Relaxed crystal structures

SrPmAlO4 (I4mm), relaxed in r2SCAN:
{"group": "I4mm", "cell": {"a": 3.725, "c": 12.309}, "sites": [["Sr", "2a", 0, 0, 0], ["Pm", "2a", 0, 0, 0.2837], ["Al", "2a", 0, 0, 0.6404], ["O", "2a", 0, 0, 0.4779], ["O", "2a", 0, 0, 0.8046], ["O", "4b", 0, 0.5, 0.1504]]}

Sr2PmAlO5 (P4mm), relaxed in r2SCAN:
{"group": "P4mm", "cell": {"a": 3.702, "c": 8.833}, "sites": [["Al", "1a", 0, 0, 0], ["O", "2c", 0.5, 0, 0.0159], ["Pm", "1b", 0.5, 0.5, 0.2013], ["O", "1a", 0, 0, 0.2328], ["Sr", "1a", 0, 0, 0.5033], ["O", "1b", 0.5, 0.5, 0.4778], ["O", "1a", 0, 0, 0.7815], ["Sr", "1b", 0.5, 0.5, 0.7999]]}

Ca2LaAlO5 (P4mm), relaxed in r2SCAN:
{"group": "P4mm", "cell": {"a": 3.635, "c": 8.663}, "sites": [["Al", "1a", 0, 0, 0], ["O", "2c", 0.5, 0, 0.0245], ["La", "1b", 0.5, 0.5, 0.2295], ["O", "1a", 0, 0, 0.2699], ["Ca", "1a", 0, 0, 0.5325], ["O", "1b", 0.5, 0.5, 0.525], ["O", "1a", 0, 0, 0.7875], ["Ca", "1b", 0.5, 0.5, 0.8102]]}

Ca2NdAlO5 (P4mm), relaxed in r2SCAN:
{"group": "P4mm", "cell": {"a": 3.615, "c": 8.559}, "sites": [["Al", "1a", 0, 0, 0], ["O", "2c", 0.5, 0, 0.0227], ["Nd", "1b", 0.5, 0.5, 0.2221], ["O", "1a", 0, 0, 0.261], ["Ca", "1a", 0, 0, 0.5239], ["O", "1b", 0.5, 0.5, 0.5138], ["O", "1a", 0, 0, 0.7829], ["Ca", "1b", 0.5, 0.5, 0.8048]]}
